Relaxed structures from a DFT study of a Si dangling bond (backed by two Si and one O) near the interface of HfO2/SiO2 on Si(001)

They can include metastable forms and reference structures, such as a clean host or a free molecule. Learned potentials proposed many of the starting structures, and made any amorphous part.

A reaction's end (H6Hf33NO130Si122, net moment 1 μB), relaxed in r2SCAN:
292
Lattice="10.8885 0 0 0 10.8885 0 1.0762 -0.3654 37.9438" pbc="T T T"
O 2.847 2.751 0.12
O 8.309 8.133 0.17
Si 9.457 9.285 0.237
Si 4.03 3.872 0.263
Si 1.588 1.751 0.398
Si 1.999 7.063 0.354
Si 4.096 9.404 0.389
Si 7.509 1.814 0.545
Si 7.196 6.988 0.469
Si 9.178 3.596 0.577
Si 0.236 8.164 1.515
Si 2.821 0.069 1.587
Si 5.67 2.797 1.625
Si 8.482 0.037 1.69
Si 3.026 5.481 1.697
Si 5.627 8.213 1.714
Si 0.096 2.784 1.831
Si 8.304 5.402 1.768
Si 4.264 1.397 2.948
Si 1.555 4.179 3.046
Si 9.777 6.814 2.969
Si 1.521 9.55 2.97
Si 7.027 9.592 3.018
Si 6.92 4.122 3.129
Si 4.337 6.824 3.103
Si 9.776 1.314 3.17
Si 2.921 2.757 4.349
Si 8.396 8.185 4.341
Si 5.621 0.048 4.354
Si 8.338 2.726 4.412
Si 0.206 5.511 4.413
Si 2.904 8.211 4.356
Si 0.249 -0.033 4.467
Si 5.639 5.484 4.506
Si 9.721 4.113 5.744
Si 4.274 9.566 5.733
Si 1.596 1.392 5.761
Si 6.968 1.385 5.756
Si 4.244 4.099 5.775
Si 1.559 6.87 5.753
Si 7.049 6.856 5.776
Si 9.724 9.518 5.77
Si 2.939 0.038 7.134
Si 8.348 0.019 7.086
Si 5.624 2.747 7.119
Si 11.088 2.75 7.099
Si 2.9 5.495 7.1
Si 8.382 5.469 7.135
Si 5.65 8.213 7.104
Si 11.085 8.182 7.138
Si 9.702 1.384 8.446
Si 4.293 1.398 8.507
Si 1.547 4.141 8.451
Si 6.986 4.106 8.474
Si 4.279 6.837 8.458
Si 9.736 6.825 8.508
Si 1.559 9.553 8.479
Si 7.01 9.567 8.475
Si 11.043 0.009 9.805
Si 8.335 2.727 9.826
Si 2.929 2.817 9.804
Si 5.63 5.478 9.826
Si 2.934 8.195 9.835
Si 8.361 8.206 9.841
Si 5.673 0.031 9.85
Si 11.093 5.463 9.855
Si 1.538 1.42 11.053
Si 9.687 4.099 11.163
Si 4.28 4.153 11.23
Si 1.574 6.836 11.201
Si 6.978 6.844 11.186
Si 4.325 9.539 11.2
Si 9.696 9.559 11.239
Si 7.004 1.373 11.254
Si 2.944 0.125 12.373
Si 11.037 2.677 12.442
Si 8.35 5.497 12.515
Si 5.64 2.769 12.581
Si 2.955 5.55 12.603
Si 5.711 8.218 12.61
Si 11.104 8.199 12.556
Si 8.306 -0.029 12.662
Si 1.491 4.082 13.719
Si 1.635 9.666 13.722
Si 9.727 1.343 13.917
Si 4.259 1.373 13.881
Si 6.99 4.16 13.907
Si 9.722 6.846 13.9
Si 6.995 9.508 14.155
Si 3.897 6.745 14.485
Si 2.587 2.527 15.047
Si 8.609 2.982 15.133
Si 10.849 5.179 15.078
Si 0.5 0.214 15.154
Si 3.298 8.953 15.197
Si 5.121 10.514 15.209
Si 5.89 5.747 15.279
Si 8.245 7.865 15.452
O 1.531 1.405 15.597
O 9.713 4.092 15.616
N 2.796 6.145 15.713
O 7.059 6.789 15.734
H 2.95 5.199 16.032
H 0.543 5.764 16.275
O 3.056 3.281 16.418
O 7.992 2.277 16.471
H 2.584 6.742 16.501
H 5.394 0.073 16.605
O 11.13 10.292 16.565
O 5.368 5.149 16.703
O 2.509 8.846 16.677
O 8.91 8.081 16.949
Si 1.241 9.425 17.527
Si 7.859 2.644 18.039
Si 2.582 3.372 17.969
O 1.062 3.979 18.062
O 9.99 5.9 18.069
Si 5.353 4.567 18.188
Si 9.79 7.502 18.196
O 11.246 8.22 18.156
O 6.428 3.367 18.253
O 9.234 3.422 18.463
O 2.676 1.903 18.604
O 3.806 4.245 18.614
Si 10.488 4.463 18.655
O 1.866 10.29 18.738
O 7.646 1.303 18.884
O 5.942 5.587 19.305
Si 2.034 0.784 19.561
O 9.039 7.793 19.635
O 11.431 1.335 19.924
O 6.696 10.016 19.994
O 10.731 4.664 20.23
Si 7.575 0.482 20.26
O 9.152 0.193 20.572
Si 6.398 5.172 20.812
O 2.911 0.581 20.894
Si 10.406 1.029 21.112
O 7.842 4.512 21.084
Si 9.213 7.995 21.238
Hf 6.01 8.766 21.328
O 5.287 4.143 21.439
O 6.398 6.64 21.524
O 7.05 1.218 21.595
O 10.379 8.948 21.637
O 3.259 5.746 21.676
Hf 9.725 4.454 21.848
O 4.152 8.217 21.886
O 10.034 2.405 21.959
O 9.33 6.567 22.064
O 7.87 8.555 22.074
O 2.846 3.139 22.179
Si 3.895 4.353 22.201
O 1.556 7.683 22.174
O 11.117 0.288 22.366
Si 3.021 7.174 22.384
O 5.413 10.26 22.572
Hf 3.134 1.031 22.806
O 11.304 4.82 23.157
Hf 0.712 9.228 23.153
Hf 7.601 6.628 23.339
O 2.609 9.942 23.304
Hf 6.581 0.855 23.503
O 4.901 1.949 23.571
O 1.602 1.821 23.779
O 6.481 5 23.825
O 3.854 4.587 23.86
Hf 10.446 1.538 23.994
O 8.412 1.966 24.007
O 8.872 4.861 23.958
O 5.896 7.612 24.039
O 3.363 7.197 24.058
Hf 4.457 9.191 24.131
Hf 1.855 3.835 24.189
Hf 10.443 6.026 24.75
O 11.476 7.821 24.683
O 10.644 10.589 24.746
O 8.748 7.447 24.792
O 6.229 10.157 24.882
Hf 7.51 3.598 25.016
Hf 5.052 5.92 24.988
O 3.72 0.343 25.063
O 10.998 3.087 25.274
O 6.58 1.675 25.533
O 1.393 5.479 25.485
Hf 4.546 2.201 25.715
O 2.724 3.016 25.918
O 5.598 4.012 25.938
Hf 2.174 7.317 26.022
O 3.729 8.777 26.035
O 6.709 6.276 26.325
O 3.776 6.022 26.515
O 8.608 9.766 26.52
O 9.795 5.99 26.62
Hf 6.829 -0.24 26.745
Hf 8.307 7.587 26.785
Hf 10.527 10.412 26.799
O 1.457 0.775 26.852
O 8.004 3.757 26.907
O 1.294 9.121 26.875
Hf 3.026 10.479 26.906
O 9.923 1.447 27.024
Hf 0.947 2.716 27.168
O 4.694 0.901 27.352
O 6.494 8.826 27.552
Hf 6.516 4.918 27.893
O 9.985 7.95 28.016
O 1.963 6.909 28.079
O 7.267 1.135 28.184
O 10.392 3.911 28.207
O 2.241 3.797 28.329
Hf 8.88 2.491 28.375
O 4.908 3.68 28.461
Hf 3.394 5.47 28.5
O 8.029 6.177 28.55
Hf 9.959 5.853 28.754
O 5.235 6.395 28.851
O 2.779 9.727 28.87
O 10.623 10.335 28.879
Hf 0.845 8.512 28.979
Hf 5.599 1.881 29.2
O 0.926 1.868 29.346
O 7.303 3.469 29.399
Hf 5.766 8.338 29.383
O 5.413 10.498 29.663
O 3.728 1.514 29.894
O 11.074 6.938 30.112
Hf 2.355 2.973 30.205
O 9.279 1.882 30.271
O 2.911 5.115 30.385
O 7.383 8.215 30.359
Hf 3.61 10.372 30.522
Hf 10.9 0.492 30.587
O 9.537 4.671 30.735
O 4.407 8.479 30.886
O 0.924 9.365 30.886
O 5.849 2.507 31.233
Hf 7.927 3.247 31.39
O 1.944 0.864 31.602
O 1.051 3.693 31.653
Si 7.71 8.407 31.93
Si 10.573 4.51 31.955
O 3.497 3.381 32.072
O 7.067 4.931 32.063
Hf 11.163 7.871 32.135
O 9.17 7.844 32.192
O 9.879 0.095 32.276
O 2.392 7.216 32.252
O 7.46 9.954 32.307
Si 4.829 2.6 32.507
Hf 2.512 5.188 32.459
O 7.804 1.709 32.621
O 11.232 5.819 32.622
O 6.498 7.592 32.744
O 3.205 9.84 32.696
Si 8.404 0.249 32.916
O 4.259 1.116 32.877
O 4.719 5.946 32.938
Si 2.743 0.478 32.99
Hf 4.053 7.956 32.951
O 9.749 3.599 33.055
Si 6.37 5.94 33.08
O 5.439 3.318 33.838
O 11.191 8.73 33.92
O 1.917 0.782 34.308
O 2.43 5.205 34.42
O 8.253 0.071 34.54
O 7.18 5.838 34.493
Si 9.971 3.446 34.717
O 3.409 7.624 34.809
O 11.497 2.89 35.053
O 8.774 2.519 35.245
O 9.249 7.474 35.225
O 3.477 2.546 35.315
O 9.63 4.921 35.27
Si 10.746 8.148 35.349
Si 1.945 1.965 35.429
Si 5.104 2.804 35.365
Si 2.433 6.463 35.433
Si 7.8 1.249 35.548
O 6.186 1.575 35.516
Si 8.477 6.068 35.458
O 11.814 6.992 35.721
O 5.429 3.818 36.601
O 10.795 9.238 36.584
O 1.849 1.281 36.895
O 2.859 5.896 36.898
O 8.149 0.789 37.047
O 7.852 6.006 36.956
H 5.82 9.61 37.121
H 10.744 3.651 37.193
O 4.089 7.903 37.859

A reaction's end (H6Hf33NO130Si122, net moment 1 μB), relaxed in r2SCAN:
292
Lattice="10.8885 0 0 0 10.8885 0 1.0762 -0.3654 37.9438" pbc="T T T"
O 2.856 2.734 0.14
O 8.318 8.117 0.194
Si 4.037 3.857 0.282
Si 9.464 9.27 0.258
Si 1.593 1.737 0.413
Si 2.005 7.049 0.369
Si 4.103 9.391 0.414
Si 7.202 6.973 0.49
Si 7.514 1.801 0.561
Si 9.183 3.583 0.6
Si 0.243 8.148 1.538
Si 2.826 0.055 1.611
Si 5.676 2.782 1.648
Si 8.486 0.022 1.709
Si 3.03 5.466 1.716
Si 5.633 8.197 1.739
Si 8.308 5.387 1.794
Si 0.102 2.768 1.85
Si 4.271 1.381 2.974
Si 9.784 6.798 2.995
Si 1.529 9.533 2.996
Si 7.034 9.577 3.043
Si 1.561 4.162 3.068
Si 4.342 6.807 3.126
Si 9.783 1.298 3.191
Si 6.926 4.105 3.157
Si 5.628 0.029 4.383
Si 2.927 2.742 4.375
Si 8.348 2.707 4.44
Si 0.212 5.492 4.44
Si 2.911 8.192 4.385
Si 8.402 8.17 4.368
Si 5.644 5.469 4.533
Si 0.255 10.839 4.492
Si 1.604 1.376 5.789
Si 6.979 1.365 5.785
Si 4.248 4.085 5.804
Si 9.729 4.093 5.776
Si 1.565 6.849 5.784
Si 7.056 6.839 5.806
Si 4.283 9.546 5.764
Si 9.732 9.502 5.797
Si 8.358 -0.002 7.12
Si 0.21 2.731 7.135
Si 5.634 2.733 7.141
Si 2.905 5.476 7.139
Si 5.658 8.193 7.141
Si 2.948 0.021 7.162
Si 8.388 5.451 7.167
Si 11.09 8.163 7.167
Si 4.311 1.382 8.528
Si 9.711 1.366 8.483
Si 1.554 4.12 8.497
Si 6.991 4.088 8.506
Si 4.288 6.814 8.499
Si 9.74 6.809 8.541
Si 1.566 9.533 8.505
Si 7.024 9.546 8.513
Si 11.051 -0.018 9.837
Si 2.95 2.789 9.839
Si 5.689 0.026 9.876
Si 8.341 2.714 9.861
Si 5.637 5.449 9.875
Si 11.092 5.449 9.895
Si 2.946 8.185 9.867
Si 8.359 8.168 9.889
Si 1.562 1.385 11.078
Si 9.673 4.096 11.209
Si 1.581 6.825 11.232
Si 6.979 6.811 11.247
Si 4.35 9.54 11.213
Si 7.018 1.365 11.295
Si 4.299 4.111 11.288
Si 9.7 9.531 11.27
Si 2.967 0.098 12.414
Si 11.06 2.67 12.43
Si 2.952 5.523 12.634
Si 8.324 5.452 12.613
Si 11.108 8.179 12.592
Si 8.321 -0.045 12.692
Si 5.659 2.732 12.667
Si 5.674 8.185 12.655
Si 1.517 4.046 13.741
Si 1.667 9.62 13.753
Si 9.793 1.317 13.896
Si 4.265 1.329 13.954
Si 9.721 6.837 13.953
Si 6.984 4.101 14.066
Si 4.25 6.921 14.084
Si 6.995 9.494 14.173
Si 2.62 2.539 15.11
Si 10.871 5.16 15.072
Si 0.556 0.206 15.162
Si 8.7 2.9 15.178
Si 3.276 8.801 15.234
Si 5.093 10.422 15.259
Si 5.851 5.768 15.36
Si 8.237 7.868 15.483
O 1.569 1.398 15.633
O 9.767 4.068 15.651
O 7.066 6.773 15.786
O 3.051 3.418 16.394
O 8.263 2.057 16.513
O 11.161 10.251 16.545
H 5.367 -0.042 16.662
O 2.479 8.679 16.702
O 5.136 5.444 16.8
H 1.626 5.895 17.004
O 8.914 8.127 16.967
H 3.248 6.032 17.252
Si 1.273 9.426 17.537
N 2.386 5.661 17.645
O 6.438 3.417 17.666
Si 2.533 3.644 17.938
O 10.074 5.937 17.939
Si 7.822 2.641 17.958
O 0.843 3.781 18.03
Si 5.385 4.54 18.13
Si 9.803 7.522 18.194
O 11.242 8.281 18.239
O 2.601 2.081 18.531
O 9.053 3.545 18.507
H 2.205 6.163 18.511
Si 10.394 4.47 18.617
O 1.962 10.383 18.637
O 3.965 4.088 18.728
O 7.408 1.478 18.973
O 6.158 5.389 19.274
Si 2.053 0.912 19.453
O 9.035 7.726 19.635
O 11.417 1.321 19.875
O 6.673 10.054 20.008
O 10.665 4.767 20.179
Si 7.52 0.541 20.271
O 9.118 0.276 20.464
O 2.918 0.686 20.813
Si 6.431 5.141 20.844
Si 10.394 1.049 21.06
O 7.851 4.505 21.237
Si 9.223 7.993 21.23
Hf 6.008 8.788 21.343
O 5.287 4.153 21.461
O 6.391 6.647 21.475
O 7.057 1.225 21.649
O 3.257 5.774 21.648
O 10.38 8.974 21.582
O 4.141 8.237 21.829
O 10.051 2.429 21.922
Hf 9.765 4.474 21.85
O 9.365 6.59 22.092
O 1.552 7.705 22.146
O 7.879 8.553 22.06
O 2.838 3.175 22.175
Si 3.888 4.386 22.195
O 11.065 0.294 22.333
Si 3.021 7.203 22.363
O 5.393 10.284 22.584
Hf 3.144 1.059 22.728
Hf 0.708 9.251 23.12
O 11.325 4.84 23.156
Hf 7.604 6.631 23.317
O 2.603 9.981 23.26
Hf 6.576 0.859 23.538
O 4.889 1.957 23.582
O 1.609 1.82 23.737
O 6.483 5.02 23.832
O 3.845 4.629 23.851
Hf 10.45 1.547 23.962
O 8.418 1.978 24.013
O 8.884 4.869 23.971
O 3.357 7.237 24.036
O 5.888 7.631 23.999
Hf 4.437 9.225 24.144
Hf 1.862 3.833 24.186
Hf 10.442 6.05 24.741
O 11.476 7.845 24.661
O 10.655 10.607 24.734
O 8.729 7.454 24.787
O 6.233 10.153 24.896
Hf 7.514 3.612 25.012
Hf 5.053 5.946 24.983
O 3.732 0.321 25.084
O 11.012 3.078 25.26
O 6.581 1.682 25.544
O 1.387 5.491 25.481
Hf 4.544 2.202 25.718
O 2.726 3.021 25.91
O 5.593 4.02 25.931
Hf 2.164 7.326 26.018
O 3.727 8.773 26.045
O 6.696 6.296 26.328
O 3.768 6.032 26.506
O 8.615 9.778 26.52
O 9.799 6.012 26.615
Hf 6.835 -0.234 26.758
Hf 8.305 7.596 26.784
Hf 10.534 10.431 26.792
O 1.466 0.784 26.859
O 8.001 3.769 26.906
O 1.29 9.129 26.877
Hf 3.03 10.48 26.92
O 9.931 1.462 27.036
Hf 0.944 2.723 27.164
O 4.696 0.91 27.364
O 6.504 8.834 27.564
Hf 6.511 4.926 27.887
O 9.976 7.956 28.029
O 1.951 6.913 28.076
O 7.271 1.144 28.192
O 10.393 3.925 28.205
O 2.243 3.8 28.325
Hf 8.88 2.506 28.38
O 4.907 3.686 28.461
Hf 3.386 5.48 28.495
O 8.026 6.181 28.547
Hf 9.958 5.865 28.755
O 5.227 6.403 28.849
O 2.777 9.725 28.883
O 10.626 10.345 28.875
Hf 0.838 8.52 28.984
Hf 5.599 1.891 29.203
O 0.925 1.878 29.352
O 7.301 3.479 29.404
Hf 5.769 8.34 29.392
O 5.415 10.499 29.667
O 3.73 1.519 29.902
O 11.073 6.943 30.119
Hf 2.357 2.98 30.205
O 9.278 1.89 30.275
O 2.909 5.123 30.383
O 7.382 8.209 30.374
Hf 3.615 10.376 30.53
Hf 10.9 0.499 30.588
O 9.537 4.674 30.744
O 4.414 8.484 30.899
O 0.913 9.371 30.892
O 5.85 2.513 31.24
Hf 7.926 3.254 31.395
O 1.942 0.867 31.608
O 1.055 3.699 31.657
Si 7.71 8.412 31.943
Si 10.576 4.514 31.962
O 3.501 3.39 32.075
O 7.072 4.936 32.079
Hf 11.162 7.876 32.144
O 9.171 7.85 32.207
O 9.88 0.103 32.279
O 2.395 7.222 32.26
O 7.462 9.96 32.313
Si 4.83 2.606 32.515
Hf 2.514 5.195 32.461
O 7.807 1.717 32.63
O 11.235 5.824 32.627
O 3.205 9.845 32.705
O 6.502 7.598 32.764
Si 8.407 0.256 32.922
O 4.256 1.123 32.884
O 4.723 5.952 32.947
Si 2.741 0.483 32.996
Hf 4.055 7.961 32.962
O 9.758 3.601 33.067
Si 6.373 5.945 33.096
O 5.438 3.32 33.85
O 11.191 8.727 33.935
O 1.919 0.785 34.318
O 2.434 5.206 34.424
O 8.258 0.074 34.546
O 7.18 5.839 34.511
Si 9.977 3.446 34.728
O 3.411 7.625 34.821
O 11.502 2.89 35.072
O 9.251 7.472 35.245
O 3.481 2.544 35.332
O 8.781 2.519 35.258
O 9.633 4.92 35.284
Si 1.949 1.963 35.444
Si 5.108 2.801 35.377
Si 2.437 6.46 35.443
Si 10.749 8.143 35.364
O 6.193 1.574 35.525
Si 8.479 6.065 35.474
Si 7.807 1.248 35.559
O 11.818 6.987 35.734
O 5.434 3.808 36.621
O 10.8 9.227 36.606
O 1.856 1.274 36.909
O 2.864 5.891 36.907
O 7.858 5.997 36.975
O 8.154 0.786 37.059
H 5.829 9.598 37.149
H 10.746 3.642 37.215
O 4.097 7.89 37.882

A reaction's end (H6Hf33NO130Si122, net moment 1 μB), relaxed in r2SCAN:
292
Lattice="10.8885 0 0 0 10.8885 0 1.0762 -0.3654 37.9438" pbc="T T T"
O 2.862 2.728 0.122
O 8.325 8.111 0.178
Si 9.467 9.269 0.247
Si 4.04 3.855 0.27
Si 1.598 1.734 0.402
Si 2.01 7.048 0.36
Si 4.109 9.387 0.397
Si 7.206 6.972 0.48
Si 7.518 1.799 0.551
Si 9.189 3.579 0.586
Si 0.249 8.148 1.525
Si 2.833 0.051 1.594
Si 5.681 2.781 1.635
Si 8.491 0.02 1.696
Si 3.036 5.463 1.702
Si 5.639 8.197 1.724
Si 0.108 2.766 1.837
Si 8.315 5.384 1.779
Si 4.278 1.377 2.956
Si 9.792 6.794 2.979
Si 1.537 9.53 2.981
Si 7.041 9.573 3.028
Si 6.934 4.102 3.142
Si 1.569 4.158 3.052
Si 4.35 6.802 3.109
Si 9.791 1.294 3.175
Si 5.637 0.027 4.365
Si 2.935 2.738 4.357
Si 8.356 2.704 4.423
Si 0.223 5.489 4.42
Si 2.919 8.186 4.367
Si 8.41 8.166 4.351
Si 5.652 5.466 4.516
Si 0.263 10.835 4.476
Si 4.294 9.538 5.741
Si 1.614 1.37 5.769
Si 6.988 1.361 5.766
Si 4.257 4.08 5.784
Si 9.743 4.088 5.754
Si 1.574 6.843 5.765
Si 7.065 6.835 5.786
Si 9.74 9.497 5.78
Si 2.958 0.01 7.135
Si 8.367 -0.006 7.102
Si 0.221 2.725 7.114
Si 5.643 2.728 7.12
Si 8.403 5.446 7.14
Si 2.916 5.471 7.118
Si 0.208 8.154 7.146
Si 5.671 8.191 7.121
Si 4.322 1.366 8.499
Si 9.724 1.358 8.463
Si 1.567 4.112 8.475
Si 7.011 4.082 8.475
Si 4.3 6.813 8.475
Si 9.744 6.803 8.523
Si 1.576 9.523 8.477
Si 7.035 9.542 8.498
Si 11.064 -0.033 9.811
Si 8.351 2.704 9.838
Si 2.962 2.768 9.806
Si 5.664 5.451 9.832
Si 2.954 8.18 9.843
Si 5.697 0.02 9.86
Si 11.1 5.439 9.868
Si 8.372 8.17 9.877
Si 1.568 1.369 11.051
Si 4.339 4.09 11.214
Si 9.683 4.084 11.184
Si 1.592 6.812 11.198
Si 6.977 6.819 11.227
Si 4.348 9.541 11.195
Si 7.034 1.351 11.278
Si 9.724 9.525 11.263
Si 2.973 0.1 12.406
Si 11.055 2.631 12.403
Si 2.989 5.481 12.53
Si 5.693 2.744 12.634
Si 8.34 5.467 12.568
Si 5.657 8.19 12.64
Si 11.127 8.161 12.586
Si 8.335 -0.054 12.687
Si 1.532 4.026 13.642
Si 1.683 9.613 13.754
Si 9.785 1.317 13.917
Si 4.287 1.354 13.924
Si 9.724 6.819 13.935
Si 7.033 4.118 14.024
Si 4.187 6.855 14.116
Si 6.997 9.485 14.158
Si 10.971 5.187 15.015
Si 2.606 2.538 15.055
H 3.051 6.559 15.112
Si 0.557 0.19 15.163
Si 8.755 2.975 15.183
Si 5.86 5.744 15.316
Si 3.326 8.92 15.258
Si 5.149 10.498 15.262
Si 8.229 7.843 15.468
O 1.565 1.4 15.603
O 9.885 4.086 15.655
O 7.062 6.751 15.782
N 1.191 5.959 16.055
H 2.022 5.454 16.317
O 2.993 3.364 16.412
O 8.198 2.204 16.516
H 5.46 0.058 16.649
O 11.19 10.276 16.581
O 5.118 5.375 16.727
O 2.537 8.767 16.724
H 0.963 6.644 16.755
O 8.893 8.102 16.962
Si 1.274 9.396 17.553
O 6.473 3.528 17.916
Si 7.866 2.708 18.015
Si 2.578 3.351 17.98
O 10.003 5.912 18.017
Si 5.312 4.627 18.136
O 1.061 3.942 18.159
Si 9.765 7.508 18.203
O 11.235 8.207 18.165
O 2.687 1.852 18.548
O 9.219 3.468 18.528
O 3.823 4.18 18.645
Si 10.489 4.495 18.677
O 1.887 10.25 18.777
O 7.462 1.48 18.96
O 5.934 5.566 19.302
Si 2.054 0.772 19.558
O 9.012 7.776 19.639
O 0.573 1.344 19.925
O 6.674 10.073 19.994
O 10.705 4.775 20.244
Si 7.54 0.548 20.263
O 9.14 0.274 20.452
Si 6.375 5.197 20.82
O 2.934 0.604 20.895
Si 10.39 1.063 21.076
O 7.818 4.542 21.099
Si 9.193 8.013 21.239
Hf 5.991 8.813 21.326
O 5.271 4.168 21.453
O 6.375 6.676 21.512
O 10.36 8.976 21.603
O 7.079 1.219 21.651
O 3.243 5.774 21.673
O 10.019 2.438 21.926
Hf 9.704 4.483 21.851
O 4.136 8.248 21.886
O 9.313 6.6 22.086
O 7.851 8.587 22.067
O 2.836 3.161 22.184
Si 3.876 4.382 22.206
O 1.539 7.713 22.162
O 11.046 0.303 22.351
Si 3.003 7.202 22.379
O 5.384 10.296 22.584
Hf 3.14 1.054 22.81
Hf 0.686 9.253 23.139
O 11.285 4.836 23.161
Hf 7.575 6.655 23.34
O 2.578 9.971 23.3
Hf 6.571 0.867 23.541
O 4.898 1.979 23.591
O 1.581 1.831 23.755
O 6.462 5.027 23.825
O 3.829 4.62 23.863
Hf 10.426 1.556 23.977
O 8.399 1.999 24.017
O 8.851 4.884 23.961
O 5.872 7.635 24.041
O 3.339 7.226 24.054
Hf 4.43 9.212 24.134
Hf 1.836 3.847 24.188
Hf 10.422 6.05 24.746
O 11.455 7.844 24.672
O 10.625 10.613 24.742
O 8.722 7.469 24.796
O 6.214 10.165 24.896
Hf 7.493 3.624 25.019
Hf 5.033 5.942 24.99
O 3.709 0.356 25.061
O 10.988 3.094 25.271
O 1.372 5.498 25.482
O 6.572 1.687 25.555
Hf 4.535 2.217 25.732
O 2.709 3.027 25.911
O 5.58 4.029 25.934
Hf 2.151 7.333 26.018
O 3.71 8.791 26.037
O 6.692 6.287 26.328
O 3.754 6.04 26.514
O 8.593 9.783 26.529
O 9.779 6.008 26.618
Hf 6.809 -0.231 26.763
Hf 8.289 7.601 26.791
Hf 10.512 10.431 26.797
O 1.445 0.789 26.851
O 7.988 3.772 26.91
O 1.273 9.134 26.874
Hf 3.011 10.489 26.911
O 9.914 1.464 27.035
Hf 0.93 2.728 27.167
O 4.683 0.901 27.357
O 6.484 8.829 27.56
Hf 6.501 4.929 27.897
O 9.965 7.96 28.025
O 1.942 6.92 28.078
O 7.258 1.145 28.196
O 10.38 3.926 28.208
O 2.231 3.806 28.325
Hf 8.867 2.507 28.381
O 4.897 3.678 28.453
Hf 3.371 5.484 28.498
O 8.012 6.187 28.554
Hf 9.944 5.866 28.757
O 5.216 6.399 28.852
O 2.763 9.736 28.87
O 10.611 10.347 28.878
Hf 0.826 8.524 28.982
Hf 5.59 1.891 29.208
O 0.917 1.879 29.347
O 7.29 3.482 29.406
Hf 5.756 8.34 29.391
O 5.402 10.498 29.663
O 3.719 1.519 29.898
O 11.062 6.946 30.115
Hf 2.348 2.981 30.204
O 9.271 1.893 30.275
O 2.901 5.122 30.384
O 7.372 8.213 30.369
Hf 3.599 10.376 30.524
Hf 10.891 0.502 30.588
O 9.527 4.679 30.741
O 4.394 8.482 30.889
O 0.911 9.372 30.888
O 5.841 2.513 31.238
Hf 7.919 3.255 31.397
O 1.934 0.869 31.604
O 1.044 3.699 31.653
Si 7.701 8.413 31.938
Si 10.566 4.515 31.959
O 3.491 3.388 32.073
O 7.061 4.938 32.072
Hf 11.155 7.877 32.14
O 9.162 7.851 32.2
O 9.87 0.102 32.275
O 2.385 7.221 32.257
O 7.451 9.961 32.308
Si 4.821 2.606 32.512
Hf 2.504 5.194 32.461
O 7.797 1.715 32.626
O 11.225 5.824 32.624
O 3.197 9.845 32.698
O 6.49 7.599 32.755
Si 8.397 0.254 32.919
O 4.249 1.121 32.878
O 4.713 5.952 32.943
Si 2.734 0.483 32.992
Hf 4.045 7.961 32.958
O 9.746 3.6 33.06
Si 6.363 5.946 33.091
O 5.434 3.32 33.843
O 11.186 8.729 33.927
O 1.912 0.784 34.312
O 2.426 5.205 34.421
O 8.251 0.071 34.541
O 7.175 5.841 34.502
Si 9.97 3.445 34.722
O 3.402 7.624 34.814
O 11.496 2.889 35.059
O 8.774 2.517 35.249
O 9.246 7.473 35.233
O 3.475 2.545 35.319
O 9.627 4.92 35.274
Si 1.944 1.964 35.436
Si 5.103 2.801 35.371
Si 2.429 6.459 35.439
Si 10.743 8.144 35.357
O 6.186 1.571 35.517
Si 8.474 6.065 35.466
Si 7.8 1.246 35.554
O 11.81 6.986 35.725
O 5.434 3.811 36.609
O 10.798 9.23 36.594
O 1.854 1.274 36.9
O 2.859 5.889 36.9
O 7.855 5.997 36.966
O 8.15 0.783 37.051
H 5.834 9.592 37.13
H 10.75 3.637 37.201
O 4.104 7.884 37.864
